Relaxed structures: amorphous H48B22N22C8 at 1.651 g/cm³

A learned potential made each cell by melting and quenching, and DFT then relaxed it at 0 K.

A cell of the glass, at a fixed density (33 B, 12 C, 72 H and 33 N atoms), relaxed in r2SCAN+rVV10:
150
Lattice="10.137 0 0 0 10.137 0 0 0 10.137" pbc="T T T"
H 6.954 6.263 0.044
H 4.031 1.356 0.063
H 8.596 7.752 0.055
B 0.482 8.197 0.078
C 5.237 4.089 0.222
C 1.466 3.619 0.269
H 9.407 6.429 0.399
H 8.003 9.602 0.542
C 4.835 0.82 0.579
B 1.413 0.395 0.719
H 1.156 4.582 0.679
N 9.345 7.413 0.675
H 5.65 3.256 0.795
H 9.419 4.248 0.844
N 8.269 1.677 0.875
N 3.552 5.96 0.858
B 5.424 8.537 0.937
N 4.46 9.616 1.015
B 2.333 6.694 1.075
N 0.994 9.237 1.079
B 4.748 5.207 1.227
B 7.793 0.383 1.271
H 5.101 1.439 1.437
B 2.18 2.794 1.399
N 1.936 1.365 1.619
N 8.741 4.129 1.583
B 8.198 2.812 1.756
H 4.077 9.669 1.949
B 8.715 7.569 2.047
N 6.036 7.987 2.132
H 2.989 4.49 2.209
B 1.598 8.667 2.249
N 3.046 3.486 2.272
N 1.679 7.162 2.334
N 5.588 5.495 2.382
B 6.536 6.625 2.361
N 7.063 0.207 2.483
N 7.972 6.453 2.543
H 8.876 8.614 2.579
B 8.791 5.165 2.679
B 2.545 0.764 2.8
N 7.604 2.565 3.03
B 6.382 9.127 3.013
N 2.229 9.541 3.175
B 6.918 1.357 3.342
B 3.851 2.902 3.33
H 9.913 2.927 3.322
B 0.75 6.694 3.297
N 0.057 5.4 3.358
N 3.511 1.504 3.507
H 5.151 9.637 3.473
B 5.636 4.731 3.591
H 9.541 0.488 3.667
H 8.046 4.661 3.706
H 4.201 7.416 3.685
H 2.769 9.128 3.922
N 5.024 3.49 3.952
B 8.09 3.416 4.098
H 0.404 7.531 4.101
H 4.011 1.032 4.237
N 9.665 3.217 4.273
B 0.321 4.522 4.437
H 6.308 5.288 4.415
N 6.129 1.237 4.522
H 1.799 1.631 4.47
H 2.762 3.58 4.474
N 6.784 8.851 4.495
H 2.736 7.191 4.597
C 3.829 7.13 4.671
B 5.642 9.99 4.707
C 9.46 0.623 4.752
H 4.028 6.069 4.831
H 6.532 7.925 4.832
H 7.738 9.077 4.755
H 8.408 0.521 5.022
B 5.686 2.623 5.054
B 10.017 2.049 5.221
H 10.017 9.927 5.196
N 1.408 2.016 5.331
N 7.242 3.336 5.409
H 3.559 10.125 5.536
B 2.284 3.366 5.553
H 1.885 5.575 5.614
H 1.245 8.438 5.618
H 7.122 4.298 5.743
C 1.286 4.663 5.684
C 4.491 9.581 5.74
H 8.555 7.125 5.814
B 4.186 8.052 5.868
H 1.654 1.313 6.025
H 9.639 5.882 5.972
H 4.903 4.821 6.095
N 8.799 6.299 6.34
N 4.877 2.466 6.376
B 7.886 2.507 6.479
N 9.404 2.529 6.602
B 3.461 2.733 6.622
H 9.693 3.508 6.625
H 6.138 5.977 6.569
H 0.815 4.729 6.68
C 1.277 8.312 6.697
H 4.779 9.953 6.733
C 5.356 5.313 6.946
H 1.805 7.395 6.949
H 7.411 9.602 6.991
H 0.266 8.223 7.087
H 1.806 9.158 7.14
H 9.638 10.008 7.103
N 7.117 1.666 7.257
B 5.682 1.797 7.338
C 4.367 7.561 7.321
H 5.41 7.889 7.444
H 5.833 4.544 7.556
H 3.339 5.664 7.655
C 4.34 6.111 7.744
B 8.411 6.19 7.706
H 7.45 8.061 7.676
B 7.679 0.364 7.796
N 2.864 2.038 7.808
N 9.268 0.417 7.876
B 9.985 1.822 7.885
H 3.826 8.223 8.009
B 1.573 1.639 8.229
N 7.553 7.218 8.239
H 5.207 1.267 8.292
H 9.358 4.326 8.305
H 3.609 1.604 8.352
N 8.794 5.117 8.564
H 9.496 9.995 8.701
H 9.533 2.431 8.831
H 4.62 6.071 8.797
H 7.242 0.084 8.875
H 1.224 9.826 8.96
H 5.671 8.873 9.065
H 0.031 8.723 9.213
N 1.713 0.519 9.328
H 1.276 6.295 9.284
H 2.408 7.619 9.26
H 2.698 0.213 9.363
H 8.255 4.918 9.397
B 6.786 7.168 9.422
H 2.14 3.851 9.575
H 4.472 3.706 9.674
H 6.07 4.449 9.745
N 5.894 8.191 9.777
C 1.627 7.154 9.878
H 0.589 3.13 9.99
H 3.449 5.734 10.008
H 5.699 0.789 10.055
H 8.632 1.781 10.075

A cell of the glass, at a fixed density (33 B, 12 C, 72 H and 33 N atoms), relaxed in r2SCAN+rVV10:
150
Lattice="10.137 0 0 0 10.137 0 0 0 10.137" pbc="T T T"
H 8.084 0.897 0.142
B 0.08 3.866 0.107
H 2.306 7.889 0.084
B 1.345 1.883 0.155
H 7.261 2.453 0.304
B 2.391 9.992 0.252
N 2.792 2.386 0.49
N 1.379 4.683 0.526
N 3.87 4.788 0.524
B 2.732 3.939 0.982
H 9.006 6.416 1.012
H 4.342 6.913 1.032
N 9.867 8.662 1.04
N 6.244 5.619 1.086
N 7.27 8.605 1.07
N 9.714 3.104 1.309
H 1.194 5.369 1.261
H 9.927 9.666 1.279
H 3.041 1.922 1.366
B 4.596 5.76 1.401
N 4.879 9.293 1.396
B 0.295 1.915 1.49
H 6.519 4.722 1.54
H 6.716 6.341 1.629
H 0.392 8.216 1.698
B 8.521 8.252 1.659
N 2.436 9.908 1.747
B 6.124 8.776 1.908
H 6.37 1.31 1.983
H 5.047 2.472 2.05
H 9.039 3.485 1.97
H 2.672 3.876 2.163
B 3.703 9.378 2.223
H 7.382 3.678 2.414
N 0.3 0.947 2.517
C 5.824 1.983 2.653
B 1.458 0.123 2.758
H 0.725 7.211 2.947
C 4.369 5.559 2.964
N 8.617 7.772 2.993
H 2.839 2.242 3.116
H 0.05 4.822 3.079
H 4.426 4.507 3.246
H 9.746 1.018 3.26
H 3.395 5.941 3.287
N 6.211 8.374 3.291
H 5.312 1.335 3.379
B 6.865 3.01 3.35
H 8.526 5.118 3.504
N 3.759 8.773 3.524
H 5.133 6.044 3.576
B 9.827 6.998 3.599
C 9.556 5.419 3.737
H 8.115 1.178 3.767
B 7.435 7.795 3.76
B 4.987 8.289 4.015
H 6.339 3.866 4.07
H 1.942 4.415 4.069
N 1.587 9.7 4.059
C 8.018 2.2 4.171
C 2.941 2.512 4.165
H 9.006 2.679 4.178
H 3.933 2.948 4.287
H 0.874 3.073 4.385
B 2.579 8.706 4.36
C 1.865 3.477 4.628
H 2.907 1.591 4.737
H 9.774 5.045 4.743
H 0.166 8.628 4.659
H 1.035 10.104 4.804
H 7.89 6.234 4.962
N 10.066 7.718 5.042
N 7.527 7.178 5.106
H 7.748 2.062 5.22
H 4.946 1.568 5.417
N 2.439 7.738 5.415
N 5.013 7.87 5.425
H 7.759 4.373 5.736
H 5.844 5.84 5.742
H 3.461 9.926 5.671
H 5.791 3.478 5.831
B 1.157 7.263 5.784
B 8.723 7.954 5.839
H 8.473 9.143 5.802
H 6.577 10.032 5.785
H 3.85 6.007 5.862
B 6.199 6.995 5.912
H 5.129 8.774 5.899
H 0.331 1.451 6.031
B 3.732 7.214 6.078
B 2.003 3.686 6.189
C 4.913 1.181 6.44
H 2.568 4.881 6.431
H 10.078 4.095 6.469
C 3.67 0.325 6.588
C 6.261 0.477 6.656
H 2.792 0.944 6.78
H 7.058 1.21 6.803
H 2.769 2.975 6.763
N 5.521 3.589 6.809
C 7.874 4.397 6.822
N 0.96 6.435 6.956
C 0.2 1.331 7.111
H 8.302 3.419 7.088
N 0.731 3.891 7.074
H 8.586 5.149 7.129
N 8.83 7.426 7.245
H 9.295 1.031 7.279
B 4.857 2.448 7.335
B 1.608 5.139 7.323
N 6.364 7.367 7.343
H 3.744 9.754 7.405
H 0.795 0.476 7.452
B 6.486 4.336 7.535
H 6.265 9.972 7.537
N 3.925 7.482 7.575
B 10.026 6.925 7.766
B 0.543 2.648 7.912
B 7.632 7.236 7.976
B 5.227 7.816 8.117
H 3.192 7.159 8.19
H 2.271 5.081 8.33
N 4.273 2.533 8.647
H 2.163 8.653 8.779
H 8.023 1.994 8.889
H 4.036 3.49 8.871
N 6.243 4.663 8.936
H 7.745 9.028 8.998
H 9.917 9.28 8.982
N 0.684 2.731 9.3
N 0.012 6.999 9.264
N 5.548 8.545 9.312
H 6.546 1.166 9.43
H 5.619 4.009 9.401
N 7.587 6.765 9.386
H 8.342 4.204 9.453
H 0.83 6.472 9.542
B 3.688 1.681 9.596
N 9.178 4.751 9.623
N 3.671 0.245 9.698
H 3.887 5.059 9.681
B 0.245 8.468 9.725
N 1.821 8.661 9.746
C 7.474 1.633 9.758
H 1.69 5.167 9.822
B 6.663 5.688 9.787
B 7.029 8.39 9.75
H 1.44 0.626 9.872
B 8.955 6.2 9.937
B 4.739 9.43 10.099

A cell of the glass, at a fixed density (33 B, 12 C, 72 H and 33 N atoms), relaxed in r2SCAN+rVV10:
150
Lattice="10.137 0 0 0 10.137 0 0 0 10.137" pbc="T T T"
H 9.249 2.829 0.069
H 3.443 3.967 0.155
H 6.765 5.637 0.201
H 3.667 1.364 0.315
H 5.171 2.317 0.334
N 0.102 2.853 0.371
C 6.037 4.852 0.369
N 2.976 6.385 0.432
H 7.884 0.468 0.471
H 6.567 3.903 0.452
H 7.27 7.914 0.513
N 0.51 0.36 0.554
N 0.582 5.393 0.592
N 0.396 7.965 0.566
H 3.944 6.172 0.674
H 2.806 7.345 0.73
H 5.203 0.605 0.804
C 4.619 1.52 0.827
C 6.237 8.076 0.826
H 8.519 5.809 0.875
H 3.202 9.286 0.862
C 2.898 3.981 1.099
H 2.381 3.026 1.163
B 2.054 5.35 1.215
H 5.525 5.007 1.32
H 6.155 9.01 1.378
B 9.46 5.418 1.524
H 5.935 7.247 1.461
B 9.907 0.306 1.789
H 7.349 1.709 1.758
H 4.444 1.812 1.858
B 10.06 2.946 1.932
H 3.656 3.949 1.894
B 9.948 7.911 1.868
C 3.286 9.101 1.933
H 4.014 8.318 2.128
N 9.15 4.098 2.175
H 2.313 8.83 2.345
H 1.025 3.104 2.438
N 9.496 9.186 2.407
H 3.652 10.001 2.416
N 9.534 1.566 2.497
N 9.683 6.585 2.625
H 5.659 3.336 2.73
N 2 5.83 2.741
B 7.999 1.654 2.767
H 2.507 6.712 2.824
H 1.966 0.719 3.045
B 8.156 4.122 3.144
H 5.344 6.321 3.182
B 8.306 9.142 3.191
H 2.598 5.192 3.281
B 8.332 6.614 3.311
N 7.661 0.322 3.587
B 0.697 6.09 3.648
N 7.696 7.906 3.571
N 7.662 2.832 3.708
N 7.688 5.399 3.672
B 0.117 1.398 3.813
B 6.11 2.942 3.782
H 0.61 3.922 3.824
N 1.417 0.778 3.892
B 6.211 0.341 3.983
B 6.337 7.945 4.029
N 5.575 6.638 4.139
H 3.448 7.388 4.091
N 5.513 1.56 4.17
N 5.637 9.189 4.256
H 0.936 8.079 4.388
H 8.164 0.546 4.472
H 3.455 2.456 4.535
N 0.483 4.708 4.469
B 4.149 1.472 4.562
H 9.62 4.654 4.725
B 6.549 5.482 4.681
N 0.935 7.106 4.679
N 5.804 4.082 4.843
H 4.796 4.24 4.907
B 4.223 6.873 4.853
N 3.557 0.223 5.02
N 9.658 1.864 4.992
B 2.074 0.423 5.125
B 8.33 2.632 5.142
B 4.448 9.246 5.073
H 3.787 5.865 5.344
H 8.506 3.716 5.655
H 6.062 3.731 5.766
B 1.17 4.405 5.842
H 6.896 5.825 5.785
H 7.55 2.011 5.852
B 1.521 6.797 5.921
H 8.837 8.91 5.863
B 0.553 1.867 5.988
N 4.439 8.042 5.984
H 7.327 9.84 6.037
H 1.898 8.814 6.136
N 1.261 0.554 6.337
H 5.393 7.924 6.34
N 1.164 3.091 6.441
N 1.611 5.53 6.56
C 8.103 9.297 6.575
H 3.999 3.007 6.743
H 7.194 7.354 6.717
N 2.06 7.979 6.7
B 3.482 7.798 7.082
H 5.374 0.231 7.211
H 10.053 7.627 7.211
H 8.596 10.066 7.173
H 4.395 4.634 7.357
H 8.829 5.319 7.443
C 7.48 8.174 7.384
H 7.76 3.902 7.543
H 3.687 0.656 7.558
C 4.459 3.565 7.56
H 5.498 3.256 7.688
B 1.168 0.466 7.761
B 0.945 7.881 7.792
H 7.157 1.611 7.859
B 1.212 2.969 7.89
H 6.604 8.52 7.94
C 4.652 0.423 8.007
C 8.032 4.841 8.014
H 7.166 5.5 8.045
B 1.795 5.426 8.087
H 8.168 7.729 8.106
N 3.841 7.25 8.289
H 9.863 9.39 8.288
H 4.809 6.964 8.393
H 8.75 1.881 8.497
H 3.908 3.354 8.475
N 0.733 9.292 8.503
H 4.986 1.276 8.581
N 1.144 1.651 8.563
N 1.185 4.162 8.659
N 1.343 6.798 8.727
H 4.562 9.691 8.656
C 7.724 1.638 8.79
H 8.372 4.672 9.034
B 2.808 6.393 9.001
H 8.216 9.67 9.167
H 9.365 6.611 9.332
H 7.329 2.473 9.378
H 6.581 10.126 9.548
C 7.607 0.343 9.564
H 5.319 4.803 9.687
B 0.328 6.68 9.823
B 0.638 4.154 9.926
B 0.757 1.596 9.962
B 0.609 9.215 10.044
H 5.584 8.12 10.09

A cell of the glass, at a fixed density (33 B, 12 C, 72 H and 33 N atoms), relaxed in r2SCAN+rVV10:
150
Lattice="10.137 0 0 0 10.137 0 0 0 10.137" pbc="T T T"
B 8.058 0.536 0.035
N 4.47 0.104 0.147
H 9.867 4.414 0.17
H 0.768 6.147 0.173
H 1.309 0.915 0.289
N 7.411 3.698 0.336
H 4.842 6.74 0.333
N 5.007 2.66 0.377
C 4.236 7.643 0.406
H 6.821 7.696 0.446
C 1.678 3.537 0.466
N 6.81 0.88 0.585
B 5.982 3.921 0.623
H 2.188 4.495 0.598
N 9.277 0.303 0.824
H 0.312 7.646 0.988
H 8.083 3.861 1.075
C 0.73 6.651 1.144
H 4.29 0.083 1.153
H 8.303 7.922 1.342
H 1.587 9.273 1.252
C 7.214 7.952 1.429
H 1.512 3.121 1.463
H 5.574 4.577 1.528
H 1.758 6.79 1.478
H 4.026 7.862 1.454
H 3.486 1.561 1.748
H 6.95 8.977 1.653
B 4.492 2.228 1.801
H 9.04 5.707 1.824
B 6.834 1.124 2.009
H 6.748 5.971 2.119
C 10.061 5.877 2.172
B 9.206 0.179 2.301
H 4.056 3.301 2.339
H 3.161 5.26 2.265
C 1.717 9.321 2.33
H 0.378 4.912 2.414
H 2.269 0.116 2.526
C 6.732 6.992 2.487
N 5.661 1.731 2.576
H 2.346 8.483 2.621
N 7.978 0.664 2.813
H 5.705 7.202 2.802
H 6.793 4.106 2.963
H 9.991 6.444 3.105
B 0.38 9.457 3.146
C 3.471 5.105 3.303
H 4.401 5.673 3.423
H 7.36 7.031 3.379
H 4 9.398 3.439
H 6.355 9.265 3.475
B 3.661 3.537 3.598
H 8.192 4.964 3.618
H 2.598 2.913 3.695
B 5.741 2.204 3.925
C 7.33 4.355 3.88
H 2.697 5.61 3.884
H 4.254 0.796 4.168
B 7.635 0.599 4.302
H 3.136 8.159 4.271
H 6.641 5.013 4.418
N 0.298 8.801 4.441
N 6.649 9.475 4.423
C 4.095 9.888 4.416
N 4.773 3.058 4.503
N 6.944 1.879 4.64
B 7.767 3.028 4.605
H 7.228 8.677 4.688
N 2.558 7.598 4.859
H 3.121 9.861 4.913
H 1.535 3.812 4.993
B 1.191 7.809 5.075
N 9.072 2.96 5.208
H 4.896 7.117 5.228
N 8.846 0.415 5.271
B 9.333 9.144 5.344
B 5.303 9.326 5.315
H 3.784 5.141 5.398
B 9.653 4.269 5.531
N 0.931 4.478 5.461
B 9.552 1.621 5.588
H 3.089 7.257 5.648
H 6.452 7.51 5.819
C 5.398 7.807 5.918
H 6.04 0.988 5.978
H 3.131 1.928 5.984
B 4.785 3.298 5.975
N 8.853 5.413 6.009
B 9.358 6.771 6.018
N 0.636 6.85 6.011
H 7.855 5.306 6.114
N 8.705 8.086 6.121
H 1.162 2.488 6.207
N 4.28 4.809 6.226
H 5.127 5.39 6.274
B 1.334 5.612 6.254
N 5.464 0.258 6.442
N 0.607 1.675 6.448
H 6.816 3.734 6.42
N 3.778 2.294 6.688
H 7.886 10.101 6.708
N 6.073 3.147 6.775
H 1.017 9.224 7.201
B 4.45 1.044 7.322
H 3.197 2.715 7.418
N 2.182 5.508 7.406
H 8.568 2.669 7.492
B 3.537 5.079 7.513
B 5.074 7.483 7.477
B 8.219 8.259 7.593
H 3.898 7.195 7.657
N 7.648 9.765 7.661
H 3.523 0.388 7.751
B 0.825 1.325 7.779
B 6.516 2.282 7.761
B 6.135 9.998 7.76
H 4.311 9.298 8.007
H 1.99 6.245 8.077
N 6.007 6.481 8.129
N 7.972 2.173 8.161
H 1.823 1.701 8.322
B 7.364 6.909 8.321
B 0.57 9.249 8.32
N 5.639 1.278 8.409
H 6.721 4.408 8.416
H 9.971 7.302 8.353
N 5.199 8.868 8.352
N 9.577 8.228 8.516
B 8.424 0.647 8.56
N 10.029 0.561 8.62
N 4.24 4.777 8.691
H 0.56 4.025 8.798
B 5.646 5.251 8.859
H 7.989 2.718 9.076
H 1.475 9.056 9.128
N 7.982 6.003 9.257
H 3.688 4.856 9.537
H 9.277 8.219 9.493
B 7.144 4.835 9.568
H 8.937 6.03 9.574
H 9.969 2.763 9.808
C 0.389 3.698 9.828
B 4.77 8.854 9.752
H 3.559 0.382 9.89
H 4.239 2.962 9.917
B 5.577 1.294 9.96
B 0.22 0.583 10.094
H 2.35 2.85 10.086
H 3.267 7.417 10.068

A cell of the glass, at a fixed density (33 B, 12 C, 72 H and 33 N atoms), relaxed in r2SCAN+rVV10:
150
Lattice="10.137 0 0 0 10.137 0 0 0 10.137" pbc="T T T"
H 7.452 3.461 0.047
H 6.516 5.993 0.067
N 1.7 2.349 0.221
H 2.716 0.761 0.264
N 2.734 4.758 0.334
H 9.089 9.315 0.342
C 7.558 5.862 0.375
N 3.284 10.069 0.448
N 9.353 1.55 0.524
N 4.87 1.816 0.604
B 0.655 7.167 0.635
H 3.932 7.195 0.597
B 4.591 0.312 0.78
B 7.822 4.325 0.796
B 8.777 0.175 0.926
H 6.925 1.241 0.865
H 1.997 4.986 1.014
B 5.986 9.438 1.004
N 9.39 4.03 1.072
B 4.013 5.164 1.083
N 1.452 8.412 1.081
N 4.411 6.525 1.194
H 7.721 6.541 1.218
H 0.834 9.213 1.242
N 7.263 0.365 1.256
B 4.311 2.748 1.537
B 1.836 2.313 1.661
B 9.527 2.537 1.723
N 4.775 4.149 1.788
H 7.218 4.088 1.818
N 0.413 6.254 1.759
B 9.691 5.144 2.014
B 5.462 7.028 2.048
H 1.934 8.264 1.971
N 5.99 8.383 2.136
H 9.189 10.132 2.168
N 3.138 2.383 2.297
N 0.668 2.352 2.463
B 7.901 0.584 2.571
H 7.506 2.64 2.648
H 0.59 6.736 2.635
N 8.352 2.072 2.769
B 5.702 4.612 2.81
N 5.991 6.006 2.928
H 8.28 4.294 3.128
H 3.429 8.473 3.086
H 3.099 2.898 3.17
H 1.782 4.806 3.319
N 8.98 5.01 3.268
H 6.868 6.22 3.384
H 9.13 7.946 3.39
B 6.449 8.851 3.384
H 4.668 0.529 3.597
N 7.355 9.935 3.644
H 1.893 0.243 3.674
H 8.653 2.243 3.729
B 0.982 2.146 3.87
H 0.191 0.125 3.99
H 5.575 2.909 4.016
N 6.145 3.753 3.953
C 3.322 8.159 4.132
H 3.408 7.065 4.152
C 1.092 0.66 4.299
H 3.084 4.361 4.426
C 2.008 4.555 4.357
H 2.3 8.408 4.446
H 5.692 7.247 4.486
B 9.558 7.847 4.502
B 8.902 5.461 4.594
N 5.892 8.238 4.615
H 7.718 10.013 4.583
C 4.536 0.37 4.676
C 1.191 3.362 4.845
H 3.643 0.925 4.968
H 0.16 3.706 5.025
H 1.829 5.449 4.959
B 4.427 8.93 5.045
N 9.649 6.599 5.133
H 9.881 8.803 5.13
H 5.396 0.838 5.177
B 6.839 3.997 5.191
H 1.307 0.426 5.343
H 6.535 8.338 5.392
N 8.015 4.757 5.534
H 8.164 1.381 5.691
H 5.225 5.538 5.71
H 1.538 3.039 5.83
H 6.43 2.203 6.235
H 9.676 2.156 6.218
H 5.133 3.187 6.196
H 3.577 5.898 6.192
N 6.16 3.186 6.338
H 1.33 8.122 6.327
H 3.489 3.585 6.354
H 9.397 0.431 6.543
C 8.93 1.41 6.472
C 4.613 5.95 6.525
B 0.018 6.478 6.501
H 7.252 7.019 6.523
H 6.793 9.64 6.54
C 4.238 8.608 6.674
H 3.176 8.41 6.776
H 2.402 1.026 6.911
B 5.114 7.38 6.915
H 4.132 1.127 7.027
B 8.449 4.925 6.97
N 1.058 7.424 7.016
H 1.889 6.874 7.292
C 6.645 7.568 7.261
H 4.504 9.472 7.281
H 8.505 1.673 7.44
B 3.094 3.052 7.37
H 4.689 5.271 7.379
N 9.704 5.513 7.387
C 7.089 9.026 7.406
C 3.216 1.503 7.471
H 8.179 9.091 7.471
H 6.523 1.309 7.841
B 6.397 3.691 7.774
N 7.492 4.511 7.921
H 0.159 3.286 8.013
H 9.758 8.778 8.148
H 2.443 9.216 8.105
H 6.872 7.021 8.181
N 2.546 3.812 8.387
H 2.861 6.138 8.441
B 0.596 8.115 8.43
H 3.17 1.141 8.496
N 6.165 0.948 8.712
B 6.453 9.648 8.704
H 0.499 1.008 8.814
N 5.523 3.314 8.826
B 2.136 5.22 8.787
N 1.739 9.122 8.835
N 9.909 3.087 8.925
H 7.74 4.69 8.883
B 0.327 5.57 8.886
H 1.303 10.055 8.888
N 0.363 7.024 9.435
B 5.51 2.008 9.453
H 5.451 4.044 9.528
B 0.374 1.904 9.615
B 9.868 4.242 9.738
H 8.202 6.259 9.723
B 2.385 3.43 9.758
H 3.244 7.92 9.831
H 6.631 7.9 9.776
N 6.239 8.829 9.803
H 8.593 1.95 10.098
B 2.562 8.849 10.135
